Relaxed surfaces of TiAgIn (F-43m)

Miller indices refer to the conventional cell with roughly a = 6.3 Å. A slab's termination, or an adsorbate's site, needn't be the most stable one. Unless it was free, the lattice is the bulk crystal's, which may come from another functional.

A (211) slab (10 Ag, 10 In and 10 Ti atoms), relaxed in r2SCAN with the first 9 atoms held:
30
Lattice="4.4527 0 0 0 10.907 0 0 0 27.554" pbc="T T F"
Ag 0 0.909 12.492
Ti 0 3.636 12.492
In 0 9.089 12.492
Ti 2.226 0 13.777
In 2.226 5.453 13.777
Ag 2.226 8.18 13.777
In 0 1.818 15.062
Ag 0 4.545 15.062
Ti 0 7.271 15.062
In 0 2.561 7.829
Ag 2.226 1.197 8.576
Ti 2.226 3.978 8.725
In 2.226 9.408 8.948
Ti 0 0.129 9.871
In 0 5.499 9.859
Ag 0 8.235 9.882
In 2.226 1.865 11.22
Ti 2.226 7.269 11.151
Ag 2.226 4.585 11.268
Ti 2.226 3.532 16.324
Ag 2.226 0.867 16.375
In 2.226 9.016 16.358
Ti 2.226 6.271 16.692
Ti 0 10.57 17.317
Ag 0 7.827 17.831
In 0 4.996 17.911
Ti 0 2.11 18.111
Ag 2.226 3.594 19.028
In 2.226 0.651 19.234
Ag 0 9.87 19.843

A (210) slab (20 Ag, 20 In and 20 Ti atoms), relaxed in r2SCAN:
60
Lattice="6.2971 0 0 0 14.0808 0 0 0 28.7808" pbc="T T F"
Ag 4.741 2.333 8.019
Ag 1.389 9.393 8.116
In 3.173 0.167 8.432
In 4.325 5.073 8.501
In 6.185 7.108 8.526
Ti 0.14 0.161 8.779
Ag 4.887 12.103 9.187
Ti 1.655 12.106 9.26
Ag 1.662 5.05 9.354
In 0.154 2.886 10.145
In 3.355 9.98 10.054
Ti 3.22 2.842 10.2
Ti 6.23 9.931 10.264
Ti 1.689 7.745 10.602
Ag 1.712 0.692 10.832
Ag 4.746 7.745 10.854
Ti 0.08 5.638 11.544
Ti 3.301 12.7 11.482
In 3.267 5.567 11.615
In 0.044 12.724 11.555
Ag 1.679 10.591 12.196
Ag 4.833 3.482 12.306
Ti 0.11 1.423 12.989
In 3.238 1.395 12.987
In 0.05 8.485 12.992
Ti 3.193 8.487 12.99
Ag 1.641 6.351 13.651
Ag 4.828 13.39 13.687
In 0.089 4.214 14.425
Ti 3.229 4.21 14.414
Ti 0.081 11.279 14.367
In 3.237 11.274 14.356
Ag 1.679 2.099 15.094
Ag 4.79 9.138 15.13
In 0.09 0.013 15.794
Ti 0.044 7.002 15.791
In 3.199 7.004 15.789
Ti 3.259 14.065 15.791
Ag 1.684 12.007 16.475
Ag 4.828 4.898 16.585
In 3.192 2.765 17.226
In 0.118 9.922 17.166
Ti 3.229 9.851 17.237
Ti 0.152 2.788 17.299
Ag 4.861 0.716 17.949
Ag 1.598 7.744 17.926
Ti 4.837 7.744 18.179
Ti 3.082 5.558 18.516
Ti 0.071 12.646 18.581
In 3.303 12.603 18.636
In 0.206 5.509 18.727
Ag 4.811 10.439 19.427
Ti 4.803 3.383 19.52
Ag 1.738 3.386 19.594
Ti 3.288 1.247 20.002
In 0.025 1.242 20.349
In 3.036 8.38 20.255
In 1.176 10.416 20.28
Ag 4.537 6.096 20.665
Ag 1.592 13.156 20.762

A (211) slab (20 Ag, 20 In and 20 Ti atoms), relaxed in r2SCAN with the first 24 atoms held:
60
Lattice="8.9055 0 0 0 10.907 0 0 0 26.2686" pbc="T T F"
In 2.226 1.818 11.206
In 6.679 1.818 11.206
Ag 2.226 4.545 11.206
Ag 6.679 4.545 11.206
Ti 2.226 7.271 11.206
Ti 6.679 7.271 11.206
Ag 0 0.909 12.492
Ag 4.453 0.909 12.492
Ti 0 3.636 12.492
Ti 4.453 3.636 12.492
In 0 9.089 12.492
In 4.453 9.089 12.492
Ti 2.226 0 13.777
Ti 6.679 0 13.777
In 2.226 5.453 13.777
In 6.679 5.453 13.777
Ag 2.226 8.18 13.777
Ag 6.679 8.18 13.777
In 0 1.818 15.062
In 4.453 1.818 15.062
Ag 0 4.545 15.062
Ag 4.453 4.545 15.062
Ti 0 7.271 15.062
Ti 4.453 7.271 15.062
Ag 4.453 4.743 7.255
Ag 0 4.751 7.258
Ti 0 7.398 7.568
Ti 4.453 7.386 7.554
In 0 2.043 7.661
In 4.453 2.039 7.665
In 2.229 9.031 8.416
In 6.676 9.031 8.416
Ag 2.227 0.872 8.623
Ag 6.678 0.872 8.623
Ti 2.223 3.7 8.609
Ti 6.682 3.7 8.609
In 0 5.465 9.916
In 4.453 5.461 9.912
Ti 0 10.88 9.876
Ti 4.453 10.871 9.897
Ag 0 8.218 9.972
Ag 4.453 8.208 9.961
Ti 0 9.987 15.343
Ti 2.226 3.47 16.289
Ti 6.68 3.47 16.289
Ag 2.206 0.761 16.366
Ag 6.7 0.761 16.366
In 2.409 8.911 16.471
In 6.497 8.911 16.472
Ti 2.284 6.055 16.764
Ti 6.622 6.055 16.763
Ag 0 7.81 17.691
Ti 4.453 10.761 17.711
In 0 4.788 17.88
Ag 4.453 7.562 17.877
In 4.453 4.596 17.979
Ag 3.035 2.142 18.653
Ag 5.87 2.141 18.653
In 1.562 10.504 18.942
In 7.347 10.506 18.941

A (331) slab (20 Ag, 20 In and 20 Ti atoms), relaxed in r2SCAN with the first 26 atoms held:
60
Lattice="4.4527 0 0 0 19.4091 0 0 0 29.1466" pbc="T T F"
In 0 4.086 11.684
In 2.226 13.791 11.684
Ag 2.226 2.554 12.045
Ag 0 12.258 12.045
Ti 0 1.022 12.406
Ti 2.226 10.726 12.406
In 2.226 7.661 13.129
In 0 17.366 13.129
Ag 0 6.129 13.49
Ag 2.226 15.834 13.49
Ti 2.226 4.597 13.851
Ti 0 14.301 13.851
In 2.226 1.532 14.573
In 0 11.237 14.573
Ag 0 0 14.934
Ag 2.226 9.705 14.934
Ti 0 8.172 15.296
Ti 2.226 17.877 15.296
In 0 5.108 16.018
In 2.226 14.812 16.018
Ag 2.226 3.575 16.379
Ag 0 13.28 16.379
Ti 0 2.043 16.74
Ti 2.226 11.748 16.74
In 2.226 8.683 17.463
In 0 18.388 17.463
Ag 2.226 1.273 7.596
In 0 2.786 7.564
Ti 0 19.323 8.165
In 0 16.516 8.355
Ag 0 13.078 8.899
Ag 2.226 14.796 8.999
Ag 0 4.992 9.113
In 2.226 6.433 9.144
Ti 2.226 3.442 9.415
Ti 2.226 11.725 9.884
In 0 10.123 10.096
In 2.226 0.503 10.236
Ag 2.226 8.717 10.555
Ag 0 18.349 10.606
Ti 0 7.149 10.943
Ti 0 15.243 10.926
Ti 2.226 16.901 10.886
Ag 0 7.114 17.818
Ag 2.226 16.834 17.81
Ti 0 15.391 18.147
Ti 2.226 5.676 18.185
Ti 0 4.082 18.842
In 2.226 2.399 18.941
In 0 12.17 18.936
Ti 2.226 13.861 18.859
Ag 0 0.968 19.361
Ti 0 9.207 19.435
Ag 2.226 10.75 19.407
Ti 2.226 18.861 19.492
In 0 6.388 20.57
In 2.226 16.248 20.586
Ag 2.226 4.644 20.698
Ag 0 14.482 20.679
In 2.226 8.254 20.846

A (311) slab (16 Ag, 16 In and 16 Ti atoms), relaxed in r2SCAN with the first 22 atoms held:
48
Lattice="7.7124 0 0 2.5708 8.5264 0 0 0 29.8893" pbc="T T F"
In 6.427 0.388 11.622
In 7.712 4.651 11.622
Ti 1.285 1.938 12.571
Ti 2.571 6.201 12.571
Ag 6.427 2.713 13.046
Ag 7.712 6.976 13.046
In 3.856 3.488 13.521
In 5.142 7.751 13.521
Ti 5.142 0.775 14.47
Ti 6.427 5.038 14.47
Ag 2.571 1.55 14.945
Ag 3.856 5.813 14.945
In 7.712 2.325 15.419
In 8.998 6.589 15.419
Ti 2.571 3.876 16.369
Ti 3.856 8.139 16.369
Ag 6.427 0.388 16.843
Ag 7.712 4.651 16.843
In 3.856 1.163 17.318
In 5.142 5.426 17.318
Ti 6.427 2.713 18.267
Ti 7.712 6.976 18.267
Ag 1.447 1.893 7.058
In 6.383 2.669 7.786
In 8.827 6.56 8.662
Ti 7.858 0.604 9.037
Ag 5.199 0.562 9.114
Ti 8.679 3.615 9.08
Ag 6.427 5.127 9.103
In 3.821 5.853 9.57
In 2.777 1.489 9.714
Ti 5.272 3.051 10.522
Ti 6.373 7.327 10.669
Ag 2.66 3.877 11.136
Ag 3.879 8.122 11.185
Ag 3.86 3.496 18.791
Ag 5.154 7.74 18.796
In 8.945 4.287 19.334
In 10.267 8.525 19.311
Ti 5.018 0.803 19.999
Ti 2.363 1.624 20.13
Ti 6.225 5.111 20.092
Ti 3.657 5.866 20.163
Ag 7.311 2.443 20.775
Ag 8.59 6.717 20.802
In 4.535 3.061 21.508
In 5.917 7.749 21.526
Ag 4.895 5.499 22.601
